Relaxed structures: Fm-3m PbS(100) on F-43m SiC(110)

3 cells of PbS(100) on 4 of SiC(110), with [001] along [1-10]; the film is strained by +3.5% and −2.4% in the plane and +0.1% along its normal. The learned potential PET-MAD placed the film on the substrate, for up to three pairs of terminations. DFT then relaxed up to 6 Å on each side of the interface, with the rest of the substrate held and the rest of the film rigid, and the same atoms of each slab alone.

The interface (48 C, 24 Pb, 24 S and 48 Si atoms), relaxed in r2SCAN+rVV10:
144
Lattice="-6.1523 0 0 -3.0762 -8.7007 0 0 0 53.76" pbc="T T F"
C -6.155 -7.572 6.852
C -3.079 -7.572 6.852
C -6.155 -3.221 6.852
C -3.079 -3.221 6.852
Si -7.694 -6.748 7.089
Si -4.618 -6.748 7.089
Si -4.618 -2.398 7.089
Si -1.542 -2.398 7.089
Si -6.154 -8.698 8.321
Si -3.077 -8.698 8.321
Si -6.153 -4.348 8.321
Si -3.077 -4.348 8.321
C -7.692 -5.41 8.359
C -4.616 -5.41 8.359
C -4.616 -1.059 8.359
C -1.54 -1.059 8.359
C -6.154 -7.616 9.903
C -3.078 -7.616 9.903
Si -7.692 -6.528 9.929
Si -4.616 -6.528 9.929
C -6.154 -3.266 9.903
C -3.078 -3.266 9.903
Si -4.616 -2.178 9.929
Si -1.539 -2.178 9.929
Si -6.153 -8.698 11.444
Si -3.077 -8.698 11.444
C -7.692 -5.434 11.448
C -4.616 -5.434 11.448
Si -6.153 -4.348 11.444
Si -3.077 -4.348 11.444
C -4.616 -1.084 11.448
C -1.54 -1.084 11.448
C -6.152 -7.613 12.982
C -3.076 -7.613 12.982
Si -7.69 -6.526 12.982
Si -4.614 -6.526 12.982
C -6.152 -3.263 12.982
C -3.076 -3.263 12.982
Si -4.614 -2.175 12.982
Si -1.538 -2.175 12.982
C -7.69 -5.438 14.52
C -4.614 -5.438 14.52
Si -6.152 -4.35 14.52
Si -3.076 -4.35 14.52
C -4.614 -1.088 14.52
C -1.538 -1.088 14.52
Si -3.076 0 14.52
Si 0 0 14.52
C -6.152 -7.613 16.058
C -3.076 -7.613 16.058
Si -7.69 -6.526 16.058
Si -4.614 -6.526 16.058
C -6.152 -3.263 16.058
C -3.076 -3.263 16.058
Si -4.614 -2.175 16.058
Si -1.538 -2.175 16.058
C -7.69 -5.438 17.596
C -4.614 -5.438 17.596
Si -6.152 -4.35 17.596
Si -3.076 -4.35 17.596
C -4.614 -1.088 17.596
C -1.538 -1.088 17.596
Si -3.076 0 17.596
Si 0 0 17.596
C -3.076 -7.61 19.122
Si -7.688 -6.522 19.143
Si -4.617 -6.526 19.124
C -6.152 -3.259 19.147
C -3.074 -3.259 19.122
Si -4.61 -2.176 19.132
Si -1.538 -2.172 19.146
C -6.15 -7.619 19.155
C -4.618 -5.424 20.648
Si -6.14 -0.013 20.639
C -7.693 -5.427 20.682
Si -6.156 -4.343 20.692
Si -3.075 -4.335 20.657
C -4.613 -1.096 20.666
C -1.525 -1.1 20.705
Si -3.076 -0.015 20.705
C -3.063 -7.6 22.134
Si -4.609 -6.553 22.129
Si -7.688 -6.504 22.241
C -3.083 -3.23 22.176
Si -4.629 -2.153 22.235
C -6.163 -7.594 22.257
C -6.122 -3.284 22.288
Si -1.532 -2.177 22.293
Si -3.162 -8.686 23.621
C -4.496 -5.531 23.68
C -7.657 -5.403 23.746
Si -3.022 -4.361 23.657
C -4.676 -1.04 23.741
Si -6.1 -4.479 23.772
C -1.6 -1.022 23.782
Si -3.156 -0.003 23.801
S -4.078 -6.819 24.941
Pb -3.624 -2.546 25.554
S -6.016 -3.659 25.821
S -6.648 -8.096 25.974
Pb -7.927 -5.832 26.146
Pb -0.986 -1.085 26.247
Pb -4.021 -5.987 29.239
Pb -3.817 -0.201 29.166
S -6.791 -5.997 29.303
Pb -6.865 -3.154 29.287
S -4.088 -3.086 29.258
S -1.018 -0.185 29.298
Pb -6.994 -5.997 32.102
S -3.918 -5.997 32.102
S -6.994 -3.097 32.102
Pb -3.918 -3.097 32.102
S -3.918 -0.197 32.102
Pb -0.842 -0.197 32.102
S -6.994 -5.997 35.077
Pb -3.918 -5.997 35.077
Pb -6.994 -3.097 35.077
S -3.918 -3.097 35.077
Pb -3.918 -0.197 35.077
S -0.842 -0.197 35.077
Pb -6.994 -5.997 38.051
S -3.918 -5.997 38.051
S -6.994 -3.097 38.051
Pb -3.918 -3.097 38.051
S -3.918 -0.197 38.051
Pb -0.842 -0.197 38.051
S -6.994 -5.997 41.026
Pb -3.918 -5.997 41.026
Pb -6.994 -3.097 41.026
S -3.918 -3.097 41.026
Pb -3.918 -0.197 41.026
S -0.842 -0.197 41.026
Pb -6.989 -5.999 44.136
Pb -3.912 -3.099 44.136
Pb -0.836 -0.199 44.136
S -3.919 -6.001 44.176
S -6.995 -3.101 44.176
S -3.919 -0.201 44.176
S -6.983 -5.999 46.904
Pb -3.939 -6.001 46.946
Pb -7.015 -3.101 46.946
S -3.907 -3.098 46.904
Pb -3.939 -0.201 46.946
S -0.831 -0.198 46.904

The strained slab of Fm-3m PbS(100) alone (24 Pb and 24 S atoms), relaxed in r2SCAN+rVV10:
48
Lattice="-6.1523 0 0 -3.0762 -8.7007 0 0 0 34.56" pbc="T T F"
Pb -7.064 -5.958 6.897
S -7.128 -3.06 6.949
Pb -3.766 -3.062 6.901
Pb -0.914 -0.169 6.898
S -3.701 -5.973 6.95
S -3.7 -0.148 6.951
S -6.917 -5.956 9.681
Pb -3.863 -5.959 9.727
Pb -6.958 -3.056 9.727
S -3.892 -3.057 9.683
Pb -3.863 -0.154 9.724
S -0.762 -0.162 9.681
Pb -6.951 -5.956 12.82
S -3.875 -5.956 12.82
S -6.951 -3.056 12.82
Pb -3.875 -3.056 12.82
S -3.875 -0.156 12.82
Pb -0.799 -0.156 12.82
S -6.951 -5.956 15.795
Pb -3.875 -5.956 15.795
Pb -6.951 -3.056 15.795
S -3.875 -3.056 15.795
Pb -3.875 -0.156 15.795
S -0.799 -0.156 15.795
Pb -6.951 -5.956 18.769
S -3.875 -5.956 18.769
S -6.951 -3.056 18.769
Pb -3.875 -3.056 18.769
S -3.875 -0.156 18.769
Pb -0.799 -0.156 18.769
S -6.951 -5.956 21.744
Pb -3.875 -5.956 21.744
Pb -6.951 -3.056 21.744
S -3.875 -3.056 21.744
Pb -3.875 -0.156 21.744
S -0.799 -0.156 21.744
Pb -6.945 -5.958 24.854
S -3.876 -5.96 24.894
S -6.952 -3.06 24.894
Pb -3.869 -3.058 24.854
S -3.876 -0.16 24.894
Pb -0.793 -0.158 24.854
S -6.94 -5.958 27.622
S -3.864 -3.057 27.622
S -0.788 -0.157 27.622
Pb -3.896 -5.96 27.663
Pb -6.972 -3.06 27.663
Pb -3.896 -0.16 27.663
